Relaxed structures from a DFT study of an O vacancy near the interface of amorphous Al2O3 on amorphous SiO2

They can include metastable forms and reference structures, such as a clean host or a free molecule. Learned potentials proposed many of the starting structures, and made any amorphous part.

A reaction's end (Al52H2O147Si35), relaxed in r2SCAN:
236
Lattice="11 0 0 0 11 0 0 0 24.3453" pbc="T T T"
Al 2.38 8.425 0.023
Al 5.351 0.989 0.12
Al 2.499 2.902 0.123
O 2.869 6.336 0.17
Si 7.135 7.415 0.228
O 4.188 8.696 0.332
O 1.045 1.947 0.365
Si 8.905 5.151 0.401
O 4.071 2.15 0.494
Al 5.998 4.807 0.563
O 2.389 10.295 0.597
Al 0.881 0.211 0.763
Al 10.517 2.804 0.845
O 7.652 4.348 1.125
O 6.069 6.538 1.146
O 9.444 1.532 1.185
Al 9.859 7.756 1.218
O 8.1 8.306 1.233
O 9.547 6.035 1.641
Al 3.847 9.99 1.609
O 5.141 0.183 1.728
O 2.636 3.699 1.748
O 1.86 7.998 1.672
Al 2.378 6.314 1.9
O 5.434 4.099 2.055
Al 4.169 2.941 2.165
O 10.915 3.544 2.4
O 0.618 10.855 2.511
Al 8.509 1.269 2.576
O 10.521 8.515 2.597
Al 7.418 9.091 2.819
O 7.5 10.835 2.785
O 1.194 5.54 2.94
Al 5.429 6.779 2.876
O 5.801 8.466 2.912
Al 1.258 9.18 2.869
Al 7.131 4.11 2.984
Al 10.314 5.146 2.991
O 7.081 2.272 3.089
O 3.685 6.44 3.141
Al 1.52 3.682 3.176
O 3.067 9.853 3.178
Al 5.925 0.857 3.255
O 4.41 1.983 3.621
O 8.755 4.383 3.691
Al 0.32 0.866 3.93
O 1.65 1.996 3.886
O 6.359 5.621 3.888
O 9.603 1.362 3.978
O 8.391 8.387 4.082
O 10.178 6.258 4.333
Al 10.199 7.988 4.334
O 2.765 4.069 4.413
O 0.978 8.557 4.514
Al 3.015 5.764 4.732
Al 3.85 10.277 4.688
O 5.538 10.797 4.656
Al 3.148 2.338 4.977
Al 9.415 2.365 5.431
Al 9.129 5.188 5.354
O 10.884 3.303 5.457
O 0.247 10.897 5.471
O 2.987 0.535 5.605
O 3.557 8.807 5.642
Al 6.207 5.958 5.714
O 4.391 5.726 5.774
Al 7.891 8.204 5.796
O 7.982 6.385 5.963
Al 1.867 8.337 5.974
O 8.383 3.644 6.078
O 1.976 6.588 6.089
O 7.979 10.027 6.107
Al 6.503 0.008 6.187
O 6.099 7.742 6.163
O 9.846 8.336 6.194
O 6.537 1.667 6.464
Al 9.695 10.415 6.459
Al 1.592 0.157 6.609
O 3.513 2.981 6.672
O 10.298 5.489 6.742
O 9.48 1.222 6.757
O 6.091 4.599 6.948
Al 4.732 8.536 6.921
Al 7.051 3.148 7.085
Al 10.967 3.931 7.066
Al 4.346 4.566 7.226
O 5.609 10.015 7.275
O 1.681 9.51 7.37
O 1.259 1.475 7.713
Al 9.852 6.914 7.66
O 1.534 4.248 7.754
Al 1.865 5.967 7.797
O 10.126 10.48 8.204
Al 10.494 1.317 8.343
Al 2.547 2.815 8.251
O 3.576 5.927 8.275
O 10.069 3.115 8.399
O 0.509 6.924 8.506
O 8.788 8.118 8.543
O 4 8.786 8.553
O 8.65 5.681 8.701
O 7.237 3.222 8.893
O 4.262 3.654 8.95
Al 2.416 9.378 9.047
Al 5.715 9.649 9.021
Al 8.807 4.018 9.277
Al 8.952 9.707 9.264
Al 7.73 7.003 9.392
O 7.337 10.398 9.367
O 6.222 7.94 9.623
O 5.076 0.188 9.734
Al 5.79 3.641 9.877
O 2.052 2.697 9.954
H 0.433 4.375 9.975
O 2.433 10.866 9.981
Al 3.75 5.432 10.078
O 10.845 1.07 10.182
Al 0.828 6.747 10.308
H 10.881 4.089 10.437
O 5.642 5.313 10.381
O 1.92 8.216 10.366
Al 6.689 0.67 10.56
Al 1.588 1.248 10.831
O 9.209 4.071 10.94
O 9.559 9.892 10.863
O 8.305 1.24 10.959
O 7.81 6.775 11.126
O 10.373 7.232 11.119
Al 4.028 10.864 11.117
Si 9.671 0.442 11.221
O 5.966 2.499 11.227
O 4.053 6.898 11.151
Al 5.902 6.988 11.242
Al 1.65 3.974 11.254
Si 2.98 8.011 11.661
O 3.361 4.119 11.787
O 3.75 9.35 11.882
O 5.804 10.953 11.967
O 3.042 0.959 12.109
Si 9.115 7.102 12.103
O 0.942 2.453 12.171
O 0.934 5.136 12.398
Si 8.976 4.322 12.506
O 10.232 0.669 12.718
Si 6.346 2.972 12.797
O 7.407 4.14 12.757
O 6.058 7.753 12.813
O 2.108 7.445 12.882
O 9.306 5.797 13.032
O 8.632 8.281 13.107
Si 10.801 2.074 13.307
O 9.745 3.254 13.411
Si 3.587 3.95 13.409
Si 6.071 0.221 13.543
Si 1.608 6.034 13.545
O 6.841 1.656 13.605
O 5.159 3.721 13.586
Si 3.181 1.04 13.751
Si 7.147 8.403 13.799
O 2.95 2.607 14.089
O 2.919 5.234 14.137
O 6.894 9.995 14.139
O 4.615 0.464 14.213
O 2.08 0.122 14.484
O 0.564 6.42 14.694
O 0.182 1.791 14.844
O 7.136 7.707 15.261
Si 1.013 0.633 15.598
O 0.125 10.42 16.143
Si 10.931 6.53 16.16
O 9.752 5.445 16.424
O 10.306 8.004 16.424
O 1.797 1.28 16.833
Si 6.875 7.836 16.844
O 1.122 6.273 17.212
O 5.386 7.297 17.186
Si 10.648 9.346 17.254
O 7.076 9.416 17.301
O 8.159 1.173 17.618
O 1.697 3.74 17.646
O 7.769 6.722 17.607
Si 8.826 5.519 17.761
O 3.209 8.346 17.896
O 8.196 4.007 17.967
Si 1.852 2.218 18.124
O 9.42 9.942 18.099
Si 7.948 10.575 18.089
Si 1.851 5.246 18.203
O 3.407 5.701 18.212
Si 4.213 7.119 18.25
O 0.722 8.994 18.393
Si 8.01 2.511 18.598
O 3.287 2.006 18.849
O 9.758 6.063 18.978
Si 2.203 9.001 18.97
O 0.734 1.735 19.221
O 6.519 2.282 19.229
O 2.611 10.515 19.262
O 7.262 10.755 19.559
O 1.129 5.255 19.666
O 4.714 7.252 19.806
Si 3.32 0.79 19.922
O 9.048 2.417 19.865
O 4.821 0.408 20.234
Si 6.325 0.949 20.155
Si 10.689 5.738 20.262
O 2.333 8.104 20.316
Si 0.793 1.388 20.822
Si 3.666 7.51 21.027
O 9.759 4.693 21.064
O 2.382 1.23 21.195
Si 9.578 3.13 21.236
O 10.987 0.078 21.292
O -0.001 6.839 21.371
O 0.057 2.579 21.622
O 6.631 1.336 21.663
O 3.369 6.186 21.892
O 4.311 8.614 22.019
O 9.9 8.964 22.145
O 8.541 2.864 22.446
Si 10.111 10.505 22.548
Si 0.015 7.869 22.601
O 8.695 0.252 22.73
Si 7.715 1.524 22.827
O 1.523 8.377 22.896
O 2.488 4.058 23.226
Si 3.424 5.358 23.278
Si 5.053 9.141 23.322
O 5.122 10.714 23.35
O 6.473 8.367 23.49
O 4.956 4.903 23.58
O 8.019 6.233 23.863
O 10.836 10.499 23.977
O 10.519 7.343 24.05
O 6.877 1.73 24.189
O 10.018 4.171 24.216

A reaction's end (Al52H2O147Si35), relaxed in r2SCAN:
236
Lattice="11 0 0 0 11 0 0 0 24.3453" pbc="T T T"
Al 2.394 8.404 0.029
Al 5.376 0.98 0.126
Al 2.516 2.888 0.135
O 2.88 6.321 0.178
Si 7.148 7.4 0.239
O 4.203 8.683 0.338
O 1.06 1.933 0.372
Si 8.922 5.136 0.409
O 4.086 2.131 0.503
Al 6.012 4.79 0.569
O 2.403 10.277 0.604
Al 0.897 0.197 0.768
Al 10.533 2.791 0.853
O 7.669 4.338 1.135
O 9.456 1.522 1.195
O 6.08 6.523 1.153
Al 9.872 7.747 1.221
O 8.11 8.288 1.248
O 9.582 6.021 1.639
Al 3.865 9.98 1.614
O 5.166 0.168 1.733
O 1.864 7.974 1.675
O 2.651 3.679 1.763
Al 2.394 6.294 1.91
O 5.452 4.076 2.059
Al 4.185 2.921 2.177
O 10.937 3.538 2.401
O 0.636 10.834 2.515
Al 8.531 1.256 2.592
O 10.526 8.505 2.605
Al 7.435 9.076 2.838
O 7.521 10.821 2.8
Al 5.448 6.763 2.884
O 5.819 8.451 2.928
Al 1.27 9.159 2.87
Al 7.153 4.097 2.992
Al 10.336 5.137 3.002
O 1.226 5.522 2.974
O 7.101 2.257 3.105
O 3.705 6.42 3.142
Al 1.533 3.655 3.196
O 3.089 9.829 3.183
Al 5.946 0.838 3.27
O 4.427 1.956 3.629
O 8.779 4.376 3.692
Al 0.342 0.828 3.944
O 1.664 1.965 3.898
O 6.38 5.604 3.889
O 9.636 1.353 3.984
O 8.403 8.384 4.111
O 10.193 6.256 4.338
O 2.785 4.031 4.427
Al 10.207 7.985 4.351
O 0.99 8.543 4.514
Al 3.028 5.732 4.722
Al 3.873 10.245 4.698
O 5.557 10.785 4.678
Al 3.166 2.299 4.985
Al 9.459 2.365 5.431
Al 9.149 5.189 5.362
O 10.917 3.325 5.455
O 0.258 10.865 5.486
O 2.996 0.496 5.614
Al 6.223 5.936 5.72
O 3.57 8.784 5.659
O 4.412 5.672 5.754
Al 7.901 8.187 5.829
O 7.988 6.368 5.966
Al 1.877 8.319 5.973
O 8.416 3.635 6.07
O 1.999 6.574 6.078
O 7.982 10.01 6.143
O 6.099 7.714 6.192
O 9.865 8.331 6.22
Al 6.506 10.992 6.225
O 6.56 1.648 6.517
Al 9.702 10.394 6.483
Al 1.607 0.104 6.627
O 3.554 2.933 6.685
O 9.505 1.217 6.753
O 10.31 5.502 6.754
O 6.121 4.573 6.96
Al 4.73 8.504 6.957
Al 7.111 3.135 7.1
Al 0.004 3.956 7.067
Al 4.373 4.534 7.213
O 5.607 9.986 7.302
O 1.661 9.454 7.39
O 1.27 1.448 7.694
O 1.596 4.255 7.708
Al 9.895 6.902 7.725
Al 1.919 5.971 7.778
Al 2.529 2.783 8.207
O 3.637 5.92 8.249
O 10.113 10.484 8.234
Al 10.504 1.319 8.334
O 10.139 3.119 8.397
O 0.564 6.856 8.568
O 8.79 8.121 8.566
O 3.966 8.771 8.575
O 8.708 5.695 8.755
O 7.348 3.224 8.893
O 4.315 3.663 8.977
Al 2.357 9.279 9.105
Al 5.684 9.643 9.054
Al 8.932 4.032 9.325
Al 8.947 9.708 9.308
Al 7.729 6.997 9.414
O 7.314 10.374 9.426
O 6.199 7.921 9.62
O 5.061 0.241 9.696
Al 5.899 3.63 9.841
O 1.983 2.712 9.892
Al 3.892 5.314 10.028
H 2.214 5.398 9.976
O 2.351 10.835 9.96
H 0.27 4.841 10.112
O 10.81 1.11 10.187
O 5.725 5.292 10.362
Al 0.62 6.57 10.433
O 1.882 8.018 10.413
Al 6.665 0.681 10.569
Al 1.537 1.276 10.805
O 9.556 9.941 10.902
O 8.265 1.253 11.011
O 9.209 4.021 11.001
Al 3.975 10.894 11.036
Al 1.497 4.057 11.081
O 10.227 7.368 11.074
Si 9.651 0.491 11.243
O 5.983 2.524 11.216
O 4.035 6.757 11.171
O 7.745 6.766 11.157
Al 5.878 6.983 11.244
Si 3.03 7.958 11.625
O 3.87 9.275 11.566
O 3.238 4.102 11.683
O 5.731 0.008 11.961
O 2.936 0.905 12.085
O 0.884 2.627 12.146
O 1.109 5.645 12.063
Si 9.042 7.146 12.114
Si 8.948 4.348 12.533
O 10.259 0.76 12.718
Si 6.307 3.012 12.788
O 7.385 4.169 12.829
O 5.988 7.776 12.811
O 9.327 5.834 13.008
O 2.345 7.656 13.056
O 8.557 8.313 13.121
Si 10.796 2.173 13.316
Si 3.493 3.931 13.289
Si 6 0.251 13.537
O 9.741 3.344 13.497
O 5.073 3.784 13.472
Si 1.676 6.235 13.486
O 6.741 1.698 13.636
Si 3.112 1.016 13.727
Si 7.069 8.434 13.798
O 2.913 2.591 14.022
O 2.795 5.19 14.036
O 6.828 10.027 14.13
O 4.534 0.433 14.197
O 2.013 0.11 14.47
O 0.546 6.478 14.592
O 0.203 1.857 14.843
O 7.076 7.73 15.252
Si 0.979 0.662 15.596
Si 10.947 6.553 16.089
O 0.061 10.478 16.154
O 9.769 5.471 16.367
O 10.338 8.027 16.386
O 1.802 1.279 16.821
Si 6.868 7.846 16.84
O 1.156 6.264 17.112
O 5.394 7.297 17.209
Si 10.647 9.36 17.247
O 7.076 9.423 17.296
O 8.186 1.167 17.607
O 1.691 3.742 17.623
O 7.785 6.725 17.563
Si 8.85 5.528 17.714
O 8.236 4.008 17.928
O 3.219 8.351 17.906
Si 1.857 2.224 18.108
O 9.415 9.909 18.117
Si 7.956 10.574 18.087
Si 1.853 5.257 18.151
O 3.41 5.701 18.184
Si 4.213 7.117 18.26
O 0.74 9.01 18.369
Si 8.036 2.517 18.573
O 3.295 2.019 18.828
O 9.775 6.085 18.931
Si 2.212 9.014 18.973
O 0.744 1.743 19.211
O 6.543 2.296 19.205
O 2.62 10.528 19.264
O 1.134 5.301 19.615
O 7.267 10.766 19.552
O 9.066 2.424 19.846
O 4.702 7.234 19.819
Si 3.33 0.811 19.91
Si 6.339 0.969 20.14
O 4.832 0.434 20.218
Si 10.694 5.764 20.227
O 2.335 8.122 20.323
Si 0.808 1.409 20.816
O 9.765 4.71 21.017
Si 3.658 7.507 21.039
O 2.398 1.26 21.183
Si 9.588 3.148 21.214
O 0.012 0.098 21.295
O 10.999 6.851 21.352
O 6.644 1.351 21.649
O 0.069 2.605 21.606
O 3.361 6.181 21.903
O 4.32 8.605 22.028
O 9.92 8.981 22.13
O 8.548 2.886 22.422
Si 10.13 10.519 22.545
Si 0.021 7.874 22.593
O 8.717 0.276 22.72
Si 7.729 1.543 22.812
O 1.533 8.361 22.901
O 2.504 4.043 23.237
Si 3.436 5.346 23.285
Si 5.07 9.128 23.329
O 5.15 10.701 23.357
O 6.487 8.35 23.497
O 4.97 4.897 23.584
O 8.033 6.218 23.873
O 10.51 7.353 24.039
O 10.85 10.5 23.975
O 6.889 1.743 24.175
O 10.029 4.152 24.218

A reaction's end (Al52H2O147Si35), relaxed in r2SCAN:
236
Lattice="11 0 0 0 11 0 0 0 24.3453" pbc="T T T"
Al 2.392 8.451 0.012
Al 5.37 1.021 0.113
Al 2.501 2.915 0.113
O 2.892 6.353 0.183
Si 7.139 7.434 0.235
O 1.036 1.974 0.348
O 4.194 8.735 0.325
Si 8.914 5.18 0.43
O 4.071 2.16 0.487
Al 6.011 4.824 0.576
O 2.381 10.331 0.575
Al 0.866 0.241 0.744
Al 10.521 2.838 0.858
O 9.461 1.553 1.199
O 7.663 4.374 1.152
O 6.077 6.559 1.16
Al 9.872 7.776 1.203
O 8.115 8.336 1.22
Al 3.846 10.048 1.577
O 5.167 0.208 1.718
O 2.626 3.691 1.746
O 9.552 6.068 1.673
O 1.875 8.032 1.659
Al 2.389 6.354 1.909
O 5.434 4.104 2.053
Al 4.166 2.952 2.163
O 10.911 3.578 2.417
O 0.632 10.9 2.501
Al 8.52 1.31 2.591
O 10.539 8.552 2.57
Al 7.447 9.121 2.803
Al 1.281 9.224 2.843
O 7.526 10.864 2.793
O 1.201 5.572 2.938
Al 5.444 6.802 2.894
O 5.845 8.479 2.932
Al 7.129 4.135 3.01
Al 10.306 5.172 3.036
O 7.084 2.297 3.1
O 3.079 9.902 3.148
Al 1.526 3.727 3.175
O 3.696 6.481 3.154
Al 5.936 0.879 3.257
O 4.394 1.981 3.614
O 8.746 4.427 3.723
Al 0.313 0.889 3.923
O 6.32 5.607 3.906
O 9.617 1.431 3.992
O 1.593 2.068 3.965
O 8.429 8.404 4.061
Al 10.232 8.013 4.293
O 2.812 4.095 4.379
O 10.219 6.28 4.4
O 1.008 8.578 4.473
O 5.553 10.807 4.644
Al 3.049 5.781 4.736
Al 3.861 10.314 4.661
Al 3.143 2.369 4.983
Al 9.406 2.433 5.449
Al 9.161 5.195 5.425
O 0.258 10.913 5.446
O 10.76 3.553 5.511
O 2.999 0.563 5.585
O 3.569 8.832 5.591
Al 6.201 5.92 5.743
Al 7.821 8.19 5.728
O 4.38 5.726 5.837
O 7.958 6.4 5.915
Al 1.892 8.376 5.938
O 8.346 3.668 6.121
O 1.995 6.62 6.06
O 6.066 7.733 6.109
O 9.943 8.437 6.148
O 7.977 9.997 6.098
Al 6.505 0 6.187
O 6.561 1.66 6.434
Al 9.693 10.441 6.426
Al 1.604 0.186 6.584
O 9.512 1.234 6.729
O 3.449 3.007 6.683
O 10.188 5.627 6.932
Al 4.72 8.535 6.88
O 6.065 4.555 6.996
Al 7.054 3.119 7.145
Al 10.854 4.039 7.189
Al 4.328 4.537 7.273
O 1.698 9.55 7.328
O 5.608 9.993 7.259
Al 10.136 7.257 7.515
O 1.244 1.478 7.707
O 1.475 4.309 7.756
Al 1.914 6.006 7.764
O 10.08 10.442 8.184
Al 10.491 1.285 8.348
Al 2.461 2.849 8.26
O 10.039 3.055 8.44
O 3.558 5.862 8.362
O 0.705 7.166 8.414
O 3.976 8.735 8.506
O 8.886 7.974 8.575
O 8.24 5.332 8.841
O 7.186 2.965 8.951
O 4.201 3.585 8.979
Al 2.399 9.351 9.025
Al 5.712 9.568 9.001
Al 7.726 6.86 9.348
Al 8.941 9.624 9.268
O 7.332 10.313 9.337
Al 8.765 3.806 9.447
H 10.239 5.494 9.356
H 10.886 5.154 9.573
O 6.225 7.851 9.556
O 5.068 0.108 9.697
Al 5.761 3.569 9.859
O 1.879 2.753 9.95
O 2.425 10.856 9.954
O 10.84 0.998 10.18
Al 3.753 5.339 10.168
Al 0.798 6.751 10.275
O 5.604 5.223 10.434
O 1.926 8.207 10.372
Al 6.675 0.637 10.49
Al 1.568 1.24 10.824
O 8.295 1.224 10.88
O 9.523 9.857 10.867
O 9.565 3.927 10.988
O 7.816 6.787 11.11
O 4.045 6.871 11.145
O 10.385 7.251 11.145
Al 4.025 10.83 11.092
Si 9.644 0.411 11.209
O 5.888 2.41 11.196
Al 5.912 6.942 11.221
Al 1.494 3.975 11.289
O 3.28 4.161 11.719
Si 2.974 7.988 11.66
O 3.734 9.333 11.893
O 5.825 10.911 11.926
O 3.057 0.97 12.057
Si 9.108 7.084 12.102
O 0.907 2.388 12.204
O 7.486 4.04 12.486
Si 9.082 4.262 12.484
O 0.882 5.021 12.565
O 10.141 0.654 12.726
Si 6.365 2.949 12.704
O 2.078 7.396 12.85
O 6.056 7.73 12.791
O 9.285 5.762 13.013
O 8.631 8.248 13.127
Si 10.759 2.029 13.34
Si 3.619 3.986 13.338
O 5.208 3.801 13.443
Si 6.084 0.21 13.496
O 9.724 3.226 13.522
O 6.837 1.658 13.563
Si 1.617 6.009 13.584
Si 3.204 1.057 13.699
Si 7.135 8.388 13.786
O 3.015 2.633 14.023
O 2.986 5.258 14.113
O 6.895 9.986 14.115
O 4.628 0.462 14.161
O 2.107 0.142 14.44
O 0.618 6.445 14.752
O 0.166 1.724 14.866
O 7.105 7.708 15.258
Si 1.061 0.605 15.593
Si 10.951 6.529 16.201
O 0.22 10.373 16.164
O 9.771 5.441 16.436
O 10.312 7.995 16.466
O 1.864 1.282 16.801
Si 6.873 7.836 16.843
O 5.39 7.287 17.199
O 1.129 6.266 17.266
Si 10.67 9.342 17.278
O 7.083 9.415 17.305
O 8.152 1.183 17.606
O 7.78 6.728 17.601
O 1.699 3.723 17.66
Si 8.831 5.521 17.762
O 3.186 8.297 17.888
O 8.19 4.015 17.96
Si 1.874 2.195 18.111
O 9.433 9.974 18.08
Si 7.952 10.585 18.081
Si 1.86 5.222 18.234
O 3.42 5.67 18.245
Si 4.215 7.096 18.257
O 0.711 8.992 18.448
Si 8.01 2.519 18.587
O 3.3 2.001 18.861
O 9.761 6.055 18.988
Si 2.212 8.983 18.971
O 0.748 1.669 19.183
O 6.521 2.291 19.223
O 2.669 10.491 19.218
O 7.274 10.769 19.556
O 1.129 5.221 19.693
O 4.724 7.259 19.809
Si 3.336 0.769 19.915
O 9.056 2.427 19.851
Si 6.337 0.962 20.154
O 4.837 0.414 20.256
Si 10.69 5.727 20.272
O 2.348 8.11 20.33
Si 0.794 1.365 20.793
Si 3.685 7.524 21.033
O 9.747 4.698 21.081
O 2.374 1.172 21.181
Si 9.607 3.126 21.221
O 10.939 0.097 21.295
O 0.015 6.833 21.371
O 0.108 2.606 21.558
O 6.654 1.373 21.655
O 3.394 6.208 21.908
O 4.325 8.643 22.014
O 9.904 8.951 22.146
O 8.622 2.815 22.46
Si 0.026 7.864 22.598
Si 10.088 10.494 22.552
O 8.652 0.198 22.755
Si 7.732 1.517 22.829
O 1.528 8.389 22.892
O 2.504 4.08 23.227
Si 3.445 5.376 23.29
Si 5.069 9.168 23.316
O 5.147 10.741 23.347
O 6.477 8.378 23.491
O 4.977 4.918 23.588
O 8.028 6.251 23.881
O 10.536 7.331 24.048
O 10.822 10.5 23.978
O 6.894 1.763 24.186
O 10.023 4.204 24.233

A reaction's end (Al52H2O147Si35), relaxed in r2SCAN:
236
Lattice="11 0 0 0 11 0 0 0 24.3453" pbc="T T T"
Al 2.397 8.408 0.027
Al 5.38 0.983 0.123
Al 2.52 2.891 0.133
O 2.884 6.325 0.175
Si 7.151 7.403 0.236
O 4.206 8.687 0.336
O 1.064 1.937 0.37
Si 8.926 5.14 0.406
O 4.09 2.135 0.501
Al 6.016 4.794 0.566
O 2.406 10.281 0.601
Al 0.9 0.201 0.766
Al 10.536 2.794 0.851
O 7.673 4.342 1.133
O 9.46 1.525 1.193
O 6.083 6.526 1.151
Al 9.876 7.75 1.218
O 8.113 8.291 1.245
O 9.586 6.024 1.635
Al 3.869 9.984 1.612
O 5.17 0.172 1.731
O 1.868 7.978 1.672
O 2.655 3.683 1.76
Al 2.397 6.298 1.907
O 5.456 4.08 2.057
Al 4.189 2.924 2.174
O 10.941 3.542 2.398
O 0.64 10.838 2.513
Al 8.535 1.26 2.59
O 10.53 8.508 2.602
Al 7.439 9.08 2.836
O 7.524 10.825 2.798
Al 5.452 6.767 2.881
O 5.823 8.454 2.926
Al 1.274 9.162 2.868
Al 7.156 4.1 2.99
Al 10.34 5.141 3
O 1.23 5.526 2.971
O 7.105 2.261 3.102
O 3.709 6.424 3.139
Al 1.537 3.658 3.193
O 3.093 9.832 3.181
Al 5.95 0.842 3.267
O 4.43 1.96 3.627
O 8.782 4.38 3.69
Al 0.345 0.831 3.942
O 1.667 1.969 3.896
O 6.384 5.608 3.887
O 9.639 1.357 3.982
O 8.407 8.388 4.109
O 10.197 6.259 4.335
Al 10.211 7.989 4.348
O 2.788 4.035 4.425
O 0.994 8.547 4.512
Al 3.032 5.736 4.719
Al 3.876 10.249 4.696
O 5.561 10.789 4.676
Al 3.17 2.303 4.982
Al 9.463 2.369 5.43
Al 9.153 5.193 5.36
O 10.921 3.327 5.454
O 0.262 10.869 5.484
O 3 0.5 5.612
Al 6.226 5.94 5.718
O 3.574 8.789 5.657
O 4.416 5.676 5.752
Al 7.904 8.191 5.826
O 7.991 6.372 5.964
Al 1.881 8.323 5.97
O 8.421 3.638 6.068
O 2.003 6.578 6.076
O 7.986 10.014 6.141
O 6.103 7.718 6.19
O 9.868 8.334 6.218
Al 6.51 10.996 6.222
O 6.563 1.652 6.515
Al 9.706 10.397 6.482
Al 1.611 0.108 6.624
O 3.557 2.937 6.682
O 9.509 1.22 6.752
O 10.314 5.506 6.751
O 6.125 4.577 6.958
Al 4.734 8.509 6.954
Al 7.115 3.139 7.098
Al 0.008 3.96 7.065
Al 4.378 4.537 7.21
O 5.612 9.991 7.3
O 1.665 9.457 7.388
O 1.274 1.452 7.693
O 1.599 4.259 7.707
Al 9.899 6.906 7.723
Al 1.923 5.975 7.776
Al 2.532 2.786 8.204
O 3.641 5.924 8.246
O 10.117 10.488 8.233
Al 10.508 1.323 8.332
O 10.143 3.123 8.396
O 0.568 6.859 8.566
O 8.795 8.125 8.565
O 3.97 8.776 8.573
O 8.711 5.699 8.752
O 7.352 3.228 8.891
O 4.32 3.667 8.975
Al 2.361 9.284 9.103
Al 5.688 9.647 9.052
Al 8.936 4.037 9.324
Al 8.952 9.711 9.307
Al 7.732 7 9.41
O 7.319 10.377 9.425
O 6.203 7.924 9.617
O 5.065 0.246 9.694
Al 5.904 3.634 9.839
O 1.988 2.716 9.89
Al 3.896 5.318 10.025
H 2.219 5.401 9.974
O 2.356 10.839 9.958
H 0.274 4.844 10.11
O 10.815 1.115 10.185
O 5.729 5.295 10.36
Al 0.624 6.574 10.431
O 1.886 8.021 10.41
Al 6.669 0.684 10.568
Al 1.541 1.281 10.803
O 9.561 9.946 10.901
O 8.27 1.256 11.01
O 9.208 4.027 11
Al 3.978 10.899 11.034
Al 1.502 4.061 11.078
O 10.232 7.373 11.072
Si 9.656 0.495 11.242
O 5.989 2.529 11.215
O 4.039 6.761 11.168
O 7.749 6.771 11.154
Al 5.881 6.987 11.241
Si 3.034 7.962 11.622
O 3.874 9.279 11.563
O 3.243 4.106 11.682
O 5.734 0.012 11.96
O 2.94 0.908 12.084
O 0.889 2.631 12.144
O 1.113 5.649 12.06
Si 9.046 7.151 12.111
Si 8.952 4.353 12.532
O 10.263 0.765 12.717
Si 6.312 3.016 12.788
O 7.39 4.172 12.833
O 5.992 7.779 12.808
O 9.33 5.84 13.006
O 2.35 7.66 13.053
O 8.56 8.318 13.117
Si 10.801 2.178 13.314
Si 3.497 3.935 13.287
Si 6.004 0.255 13.535
O 9.748 3.351 13.495
O 5.077 3.788 13.471
Si 1.681 6.24 13.483
O 6.745 1.701 13.635
Si 3.116 1.021 13.726
Si 7.073 8.438 13.795
O 2.917 2.595 14.02
O 2.799 5.194 14.034
O 6.83 10.03 14.128
O 4.537 0.437 14.196
O 2.017 0.115 14.47
O 0.549 6.483 14.589
O 0.207 1.862 14.841
O 7.082 7.733 15.248
Si 0.981 0.666 15.595
Si 10.951 6.558 16.086
O 0.064 10.481 16.15
O 9.774 5.473 16.363
O 10.34 8.03 16.383
O 1.801 1.282 16.822
Si 6.874 7.849 16.837
O 1.161 6.269 17.108
O 5.399 7.303 17.206
Si 10.652 9.363 17.244
O 7.084 9.427 17.291
O 8.192 1.17 17.605
O 1.699 3.748 17.619
O 7.79 6.727 17.559
Si 8.855 5.531 17.71
O 8.242 4.011 17.926
O 3.229 8.363 17.907
Si 1.861 2.231 18.107
Si 1.859 5.264 18.148
O 9.421 9.913 18.117
Si 7.962 10.578 18.085
O 3.415 5.711 18.18
Si 4.219 7.125 18.258
O 0.747 9.011 18.363
Si 8.042 2.52 18.571
O 3.3 2.022 18.823
O 9.78 6.089 18.927
Si 2.216 9.02 18.972
O 0.75 1.756 19.213
O 6.548 2.298 19.202
O 2.616 10.534 19.272
O 7.272 10.768 19.549
O 1.139 5.307 19.611
O 9.071 2.427 19.844
O 4.708 7.239 19.817
Si 3.334 0.817 19.909
Si 6.343 0.971 20.136
O 4.837 0.436 20.212
Si 10.699 5.769 20.223
O 2.34 8.123 20.32
Si 0.814 1.418 20.817
O 9.771 4.714 21.012
Si 3.663 7.51 21.037
O 2.406 1.274 21.183
Si 9.59 3.153 21.213
O 0.025 0.102 21.295
O 0.002 6.857 21.348
O 6.646 1.351 21.646
O 0.068 2.607 21.61
O 3.366 6.184 21.9
O 4.323 8.609 22.026
O 9.925 8.988 22.125
O 8.545 2.897 22.416
Si 10.137 10.526 22.541
Si 0.024 7.88 22.589
O 8.727 0.288 22.713
Si 7.732 1.549 22.807
O 1.537 8.365 22.899
O 2.508 4.046 23.234
Si 3.439 5.35 23.282
Si 5.073 9.132 23.327
O 5.153 10.705 23.355
O 6.491 8.353 23.495
O 4.974 4.901 23.582
O 8.036 6.221 23.87
O 10.512 7.358 24.035
O 10.853 10.503 23.974
O 6.893 1.746 24.171
O 10.032 4.154 24.214
